Relaxed crystal structures

SrMn2As2 (I4/mmm), relaxed in r2SCANh:
{"group": "I4/mmm", "cell": {"a": 4.118, "c": 13.216}, "sites": [["Sr", "2a", 0, 0, 0], ["Mn", "4d", 0, 0.5, 0.25], ["As", "4e", 0, 0, 0.366]]}

Ba2CoAs2 (Ibam), relaxed in r2SCAN:
{"group": "Ibam", "cell": {"a": 13.471, "b": 6.909, "c": 6.434}, "sites": [["Co", "4a", 0, 0, 0.25], ["Ba", "8j", 0.3591, 0.1897, 0], ["As", "8j", 0.1029, 0.1908, 0]]}

Mn2ZnAs2 (Ibam), relaxed in r2SCAN:
{"group": "Ibam", "cell": {"a": 6.062, "b": 11.576, "c": 5.962}, "sites": [["Zn", "4a", 0, 0, 0.25], ["Mn", "8g", 0, 0.2643, 0.25], ["As", "8j", 0.2276, 0.1294, 0]]}

SrMn2As2 (Pnma), relaxed in r2SCAN:
{"group": "Pnma", "cell": {"a": 10.104, "b": 4.169, "c": 10.685}, "sites": [["Sr", "4c", 0.2552, 0.25, 0.3182], ["Mn", "4c", 0.0409, 0.25, 0.5958], ["Mn", "4c", 0.0824, 0.25, 0.0466], ["As", "4c", 0.4824, 0.25, 0.6715], ["As", "4c", 0.3322, 0.25, 0.0332]]}
